Relaxed surfaces of NaB6 (Cmmm)

Miller indices refer to the conventional cell with roughly a = 4.9 Å, b = 9.4 Å, c = 4.9 Å. A slab's termination, or an adsorbate's site, needn't be the most stable one. Unless it was free, the lattice is the bulk crystal's, which may come from another functional.

A (001) slab (24 B and 4 Na atoms), relaxed in RPBE:
28
Lattice="4.8721 0 0 -2.436 4.7826 0 0 0 24.6375" pbc="T T F"
Na 2.436 3.057 7.164
B 0 3.961 8.547
B 2.436 0.807 8.55
B 0.92 0.01 8.964
B 3.952 0.01 8.964
B 1.547 1.569 9.897
B 3.325 1.569 9.897
B -0.885 3.211 9.903
B 0.885 3.211 9.903
B -1.507 4.779 10.718
B 1.507 4.779 10.718
B 2.436 0.852 11.361
B 0 3.931 11.363
Na 0 1.658 12.317
Na 2.436 3.125 12.321
B 2.436 0.851 13.274
B 0 3.931 13.277
B 0.929 0.003 13.919
B 3.943 0.003 13.919
B 1.551 1.572 14.734
B 3.321 1.572 14.734
B -0.889 3.213 14.74
B 0.889 3.213 14.74
B -1.516 4.772 15.674
B 1.516 4.772 15.674
B 2.436 0.822 16.09
B 0 3.975 16.087
Na 0 1.726 17.474

A (001) slab with N added as an adsorbate (48 B, 1 N and 8 Na atoms, net moment 0.7 μB), relaxed in RPBE with the first 34 atoms held:
57
Lattice="2.436 4.7826 0 -7.3081 4.7826 0 0 0 24.6375" pbc="T T F"
Na -2.436 3.057 5.914
Na -4.872 7.84 5.914
B -4.872 3.961 7.297
B 0 3.961 7.297
B -4.872 5.59 7.3
B 0 5.59 7.3
B -6.388 4.793 7.714
B -3.356 4.793 7.714
B -1.516 4.793 7.714
B 1.516 4.793 7.714
B -1.547 1.569 8.647
B -5.761 6.352 8.647
B -3.983 6.352 8.647
B -0.889 6.352 8.647
B -3.987 3.211 8.653
B -0.885 3.211 8.653
B 0.885 3.211 8.653
B -3.321 7.994 8.653
B -6.379 4.779 9.468
B -3.365 4.779 9.468
B -1.507 4.779 9.468
B 1.507 4.779 9.468
B -4.872 3.931 10.113
B 0 3.931 10.113
B -4.872 5.634 10.111
B 0 5.634 10.111
Na 0 1.658 11.067
Na -2.436 3.125 11.071
Na -2.436 6.441 11.067
Na -4.872 7.907 11.071
B -4.872 3.931 12.027
B 0 3.931 12.027
B -4.872 5.634 12.024
B 0 5.634 12.024
B -3.352 4.782 12.682
B -1.501 4.784 12.669
B 1.498 4.786 12.692
B -6.355 4.794 12.751
B -1.571 1.565 13.488
B -3.989 3.206 13.487
B -0.897 3.208 13.481
B 0.869 3.207 13.49
B -0.884 6.342 13.487
B -5.746 6.359 13.462
B -3.987 6.374 13.476
B -3.311 8.011 13.509
B -3.306 4.786 14.409
B -1.486 4.776 14.418
B 1.446 4.765 14.427
B -6.544 4.746 14.531
B -4.754 3.929 14.941
B -0.024 3.94 14.851
B -0.015 5.628 14.906
B -4.747 5.677 14.888
N -5.584 4.86 15.816
Na -0.235 1.664 16.348
Na -2.103 6.447 16.35

A (001) slab with N added as an adsorbate (48 B, 1 N and 8 Na atoms, net moment 1 μB), relaxed in RPBE with the first 34 atoms held:
57
Lattice="2.436 4.7826 0 -7.3081 4.7826 0 0 0 24.6375" pbc="T T F"
Na -2.436 3.057 5.914
Na -4.872 7.84 5.914
B -4.872 3.961 7.297
B 0 3.961 7.297
B -4.872 5.59 7.3
B 0 5.59 7.3
B -6.388 4.793 7.714
B -3.356 4.793 7.714
B -1.516 4.793 7.714
B 1.516 4.793 7.714
B -1.547 1.569 8.647
B -5.761 6.352 8.647
B -3.983 6.352 8.647
B -0.889 6.352 8.647
B -3.987 3.211 8.653
B -0.885 3.211 8.653
B 0.885 3.211 8.653
B -3.321 7.994 8.653
B -6.379 4.779 9.468
B -3.365 4.779 9.468
B -1.507 4.779 9.468
B 1.507 4.779 9.468
B -4.872 3.931 10.113
B 0 3.931 10.113
B -4.872 5.634 10.111
B 0 5.634 10.111
Na 0 1.658 11.067
Na -2.436 3.125 11.071
Na -2.436 6.441 11.067
Na -4.872 7.907 11.071
B -4.872 3.931 12.027
B 0 3.931 12.027
B -4.872 5.634 12.024
B 0 5.634 12.024
B -6.382 4.792 12.682
B -3.365 4.788 12.683
B -1.503 4.788 12.679
B 1.501 4.792 12.672
B -1.554 1.558 13.479
B -3.993 3.212 13.502
B -0.889 3.218 13.475
B 0.897 3.231 13.496
B -0.877 6.343 13.506
B -5.747 6.352 13.504
B -3.986 6.351 13.496
B -3.324 8 13.498
B -6.376 4.781 14.435
B -3.361 4.782 14.438
B -1.542 4.779 14.425
B 1.538 4.786 14.423
B -0.015 4.055 14.723
B -4.871 3.962 14.853
B -4.867 5.621 14.88
B 0.034 5.788 15.056
N -2.355 1.625 16.368
Na -0.001 1.733 16.378
Na -2.291 6.459 16.441

A (001) slab with N added as an adsorbate (48 B, 1 N and 8 Na atoms, net moment 1 μB), relaxed in RPBE with the first 34 atoms held:
57
Lattice="2.436 4.7826 0 -7.3081 4.7826 0 0 0 24.6375" pbc="T T F"
Na -2.436 3.057 5.914
Na -4.872 7.84 5.914
B -4.872 3.961 7.297
B 0 3.961 7.297
B -4.872 5.59 7.3
B 0 5.59 7.3
B -6.388 4.793 7.714
B -3.356 4.793 7.714
B -1.516 4.793 7.714
B 1.516 4.793 7.714
B -1.547 1.569 8.647
B -5.761 6.352 8.647
B -3.983 6.352 8.647
B -0.889 6.352 8.647
B -3.987 3.211 8.653
B -0.885 3.211 8.653
B 0.885 3.211 8.653
B -3.321 7.994 8.653
B -6.379 4.779 9.468
B -3.365 4.779 9.468
B -1.507 4.779 9.468
B 1.507 4.779 9.468
B -4.872 3.931 10.113
B 0 3.931 10.113
B -4.872 5.634 10.111
B 0 5.634 10.111
Na 0 1.658 11.067
Na -2.436 3.125 11.071
Na -2.436 6.441 11.067
Na -4.872 7.907 11.071
B -4.872 3.931 12.027
B 0 3.931 12.027
B -4.872 5.634 12.024
B 0 5.634 12.024
B -6.371 4.758 12.695
B -3.372 4.764 12.684
B -1.511 4.781 12.681
B 1.513 4.774 12.685
B -1.55 1.568 13.488
B -3.999 3.213 13.501
B -0.89 3.219 13.498
B 0.876 3.213 13.507
B -5.76 6.346 13.476
B -3.988 6.359 13.46
B -0.883 6.359 13.49
B -3.299 7.996 13.496
B -3.339 4.765 14.431
B -1.515 4.776 14.43
B 1.506 4.761 14.433
B -6.39 4.749 14.461
B -4.855 5.546 14.7
B -0.008 5.597 14.819
B -0.01 3.954 14.889
B -4.85 3.807 15.116
Na -0.113 1.712 16.251
N -4.806 3.276 16.442
Na -2.685 5.776 16.77

A (001) slab (48 B and 8 Na atoms), relaxed in RPBE with the first 34 atoms held:
56
Lattice="2.436 4.7826 0 -7.3081 4.7826 0 0 0 24.6375" pbc="T T F"
Na -2.436 3.057 5.914
Na -4.872 7.84 5.914
B -4.872 3.961 7.297
B 0 3.961 7.297
B -4.872 5.59 7.3
B 0 5.59 7.3
B -6.388 4.793 7.714
B -3.356 4.793 7.714
B -1.516 4.793 7.714
B 1.516 4.793 7.714
B -1.547 1.569 8.647
B -5.761 6.352 8.647
B -3.983 6.352 8.647
B -0.889 6.352 8.647
B -3.987 3.211 8.653
B -0.885 3.211 8.653
B 0.885 3.211 8.653
B -3.321 7.994 8.653
B -6.379 4.779 9.468
B -3.365 4.779 9.468
B -1.507 4.779 9.468
B 1.507 4.779 9.468
B -4.872 3.931 10.113
B 0 3.931 10.113
B -4.872 5.634 10.111
B 0 5.634 10.111
Na 0 1.658 11.067
Na -2.436 3.125 11.071
Na -2.436 6.441 11.067
Na -4.872 7.907 11.071
B -4.872 3.931 12.027
B 0 3.931 12.027
B -4.872 5.634 12.024
B 0 5.634 12.024
B -6.378 4.786 12.672
B -3.365 4.786 12.671
B -1.506 4.786 12.672
B 1.507 4.786 12.671
B -1.551 1.571 13.486
B -3.984 3.213 13.492
B -0.889 3.212 13.489
B 0.889 3.213 13.49
B -5.757 6.353 13.484
B -3.986 6.355 13.483
B -0.884 6.354 13.486
B -3.324 7.996 13.492
B -6.386 4.77 14.427
B -3.357 4.769 14.427
B -1.514 4.774 14.428
B 1.515 4.772 14.426
B -4.872 3.971 14.842
B 0 3.974 14.833
B -4.871 5.603 14.836
B 0 5.606 14.845
Na -0.016 1.722 16.232
Na -2.443 6.506 16.236

A (010) slab (24 B and 4 Na atoms), relaxed in RPBE:
28
Lattice="4.8721 0 0 0 4.9088 0 0 0 22.8979" pbc="T T F"
Na 0 0 6.891
B 1.618 2.454 7.698
B 3.254 2.454 7.698
B 2.436 0.933 8.142
B 2.436 3.976 8.142
B 0.92 1.581 9.063
B 3.953 1.581 9.063
B 0.92 3.328 9.063
B 3.953 3.328 9.063
B 2.436 0.947 9.923
B 2.436 3.962 9.923
B 1.578 2.454 10.614
B 3.294 2.454 10.614
Na 0 0 10.704
Na 2.436 0 12.194
B 0.858 2.454 12.284
B 4.014 2.454 12.284
B 0 0.947 12.975
B 0 3.962 12.975
B 1.516 1.581 13.835
B 3.356 1.581 13.835
B 1.516 3.328 13.835
B 3.356 3.328 13.835
B 0 0.933 14.756
B 0 3.976 14.756
B 0.818 2.454 15.2
B 4.054 2.454 15.2
Na 2.436 0 16.007

A (010) slab with N added as an adsorbate (48 B, 1 N and 8 Na atoms, net moment 1 μB), relaxed in RPBE with the first 28 atoms held:
57
Lattice="4.8721 4.9088 0 -4.8721 4.9088 0 0 0 22.8979" pbc="T T F"
Na 0 0 5.641
Na 0 4.909 5.641
B -1.618 2.454 6.448
B 1.618 2.454 6.448
B -1.618 7.363 6.448
B 1.618 7.363 6.448
B -2.436 3.976 6.892
B 2.436 3.976 6.892
B -2.436 5.842 6.892
B 2.436 5.842 6.892
B -0.92 1.581 7.813
B 0.92 1.581 7.813
B -0.92 3.328 7.813
B 0.92 3.328 7.813
B -0.92 6.489 7.813
B 0.92 6.489 7.813
B -0.92 8.237 7.813
B 0.92 8.237 7.813
B -2.436 3.962 8.673
B 2.436 3.962 8.673
B -2.436 5.855 8.673
B 2.436 5.855 8.673
B -1.578 2.454 9.364
B 1.578 2.454 9.364
B -1.578 7.363 9.364
B 1.578 7.363 9.364
Na 0 0 9.454
Na 0 4.909 9.454
Na -2.437 4.828 10.948
Na 2.435 4.981 10.949
B -0.883 2.452 11.043
B 0.854 2.452 11.018
B -0.861 7.36 11.04
B 0.869 7.361 11.03
B -0.009 0.948 11.737
B -0.011 3.952 11.739
B 0.002 5.849 11.733
B 0.004 8.869 11.735
B 1.51 1.573 12.509
B 1.508 3.329 12.509
B -1.525 6.479 12.511
B -1.523 8.241 12.512
B -1.479 1.588 12.666
B -1.482 3.313 12.668
B 1.481 6.488 12.654
B 1.484 8.231 12.655
B 0.053 0.936 13.517
B 0.049 3.968 13.52
B -0.04 5.787 13.517
B -0.035 8.933 13.519
B 0.56 7.36 13.892
B -0.701 2.451 14.057
B 1.187 2.45 14.064
B -1.284 7.358 14.083
Na -2.393 4.928 14.923
Na 2.481 4.876 14.874
N 2.405 2.453 14.951

A (010) slab (48 B and 8 Na atoms), relaxed in RPBE with the first 28 atoms held:
56
Lattice="4.8721 4.9088 0 -4.8721 4.9088 0 0 0 22.8979" pbc="T T F"
Na 0 0 5.641
Na 0 4.909 5.641
B -1.618 2.454 6.448
B 1.618 2.454 6.448
B -1.618 7.363 6.448
B 1.618 7.363 6.448
B -2.436 3.976 6.892
B 2.436 3.976 6.892
B -2.436 5.842 6.892
B 2.436 5.842 6.892
B -0.92 1.581 7.813
B 0.92 1.581 7.813
B -0.92 3.328 7.813
B 0.92 3.328 7.813
B -0.92 6.489 7.813
B 0.92 6.489 7.813
B -0.92 8.237 7.813
B 0.92 8.237 7.813
B -2.436 3.962 8.673
B 2.436 3.962 8.673
B -2.436 5.855 8.673
B 2.436 5.855 8.673
B -1.578 2.454 9.364
B 1.578 2.454 9.364
B -1.578 7.363 9.364
B 1.578 7.363 9.364
Na 0 0 9.454
Na 0 4.909 9.454
Na -2.435 4.911 10.944
Na 2.444 4.908 10.944
B -0.858 2.454 11.033
B 0.86 2.454 11.032
B -0.858 7.364 11.034
B 0.86 7.365 11.031
B 0.002 0.95 11.731
B 0.001 3.959 11.73
B 0.002 5.859 11.73
B 0.001 8.868 11.73
B -1.516 1.58 12.586
B 1.52 1.581 12.586
B -1.517 3.327 12.584
B 1.52 3.328 12.585
B -1.516 6.491 12.586
B 1.521 6.491 12.583
B -1.516 8.238 12.587
B 1.52 8.239 12.584
B 0.001 0.938 13.517
B 0 3.972 13.515
B 0.001 5.847 13.515
B 0 8.881 13.516
B -0.836 2.455 13.97
B 0.834 2.456 13.964
B -0.834 7.363 13.972
B 0.834 7.364 13.962
Na -2.428 4.913 14.791
Na 2.444 4.906 14.791
